Relaxed crystal structures

FeP4O11 (P-1), relaxed in r2SCAN+U:
{"group": "P-1", "cell": {"a": 9.208, "b": 9.269, "c": 10.697, "alpha": 108.88, "beta": 107.73, "gamma": 91.01}, "sites": [["Fe", "2i", 0.2272, 0.2689, 0.0017], ["Fe", "2i", 0.2561, 0.7814, 0.5197], ["P", "2i", 0.09, 0.4466, 0.2527], ["P", "2i", 0.098, 0.2272, 0.4099], ["P", "2i", 0.0976, 0.904, 0.2595], ["P", "2i", 0.2369, 0.5759, 0.8855], ["P", "2i", 0.2641, 0.9126, 0.0569], ["P", "2i", 0.4148, 0.1122, 0.7866], ["P", "2i", 0.4313, 0.25, 0.5727], ["P", "2i", 0.4404, 0.5874, 0.7238], ["O", "2i", 0.0304, 0.7621, 0.5367], ["O", "2i", 0.0543, 0.1888, 0.8026], ["O", "2i", 0.0807, 0.3336, 0.1146], ["O", "2i", 0.0853, 0.0851, 0.2765], ["O", "2i", 0.0873, 0.5315, 0.7535], ["O", "2i", 0.1396, 0.3661, 0.3707], ["O", "2i", 0.1818, 0.8566, 0.1426], ["O", "2i", 0.1864, 0.5963, 0.3162], ["O", "2i", 0.1985, 0.0301, 0.0016], ["O", "2i", 0.2078, 0.9095, 0.3948], ["O", "2i", 0.2376, 0.512, 0.9936], ["O", "2i", 0.2497, 0.2282, 0.5309], ["O", "2i", 0.2642, 0.7587, 0.9358], ["O", "2i", 0.2933, 0.9855, 0.6917], ["O", "2i", 0.3149, 0.64, 0.6314], ["O", "2i", 0.3669, 0.5258, 0.8207], ["O", "2i", 0.3907, 0.2357, 0.9045], ["O", "2i", 0.412, 0.3155, 0.1913], ["O", "2i", 0.4358, 0.9638, 0.1511], ["O", "2i", 0.4789, 0.4272, 0.6311], ["O", "2i", 0.4846, 0.1964, 0.7014], ["O", "2i", 0.4941, 0.1761, 0.461]]}

Ba3Fe2O6 (Cmce), relaxed in r2SCAN+U:
{"group": "Cmce", "cell": {"a": 5.922, "b": 21.339, "c": 6.18}, "sites": [["Ba", "4a", 0, 0, 0], ["Ba", "8f", 0, 0.1809, 0.9511], ["Fe", "8f", 0, 0.6135, 0.0661], ["O", "8e", 0.25, 0.0963, 0.25], ["O", "8f", 0, 0.5746, 0.8104], ["O", "8f", 0, 0.6998, -0.0094]]}

Fe5Cr(PO4)6 (C2/m), relaxed in r2SCAN+U:
{"group": "C2/m", "cell": {"a": 7.805, "b": 5.223, "c": 18.974, "beta": 89.73}, "sites": [["Cr", "2a", 0, 0, 0], ["Fe", "4i", 0.0039, 0, 0.1644], ["Fe", "4i", 0.0019, 0, 0.3322], ["Fe", "2c", 0, 0, 0.5], ["P", "4i", 0.3512, 0, 0.0798], ["P", "4i", 0.6539, 0, 0.2483], ["P", "4i", 0.35, 0, 0.4161], ["O", "4i", 0.245, 0, 0.0138], ["O", "4i", 0.2468, 0, 0.1474], ["O", "4i", 0.7614, 0, 0.1816], ["O", "4i", 0.7598, 0, 0.315], ["O", "4i", 0.2441, 0, 0.3494], ["O", "4i", 0.2425, 0, 0.4828], ["O", "8j", 0.4695, 0.2438, 0.08], ["O", "8j", 0.537, 0.2434, 0.2483], ["O", "8j", 0.4669, 0.2434, 0.4161]]}
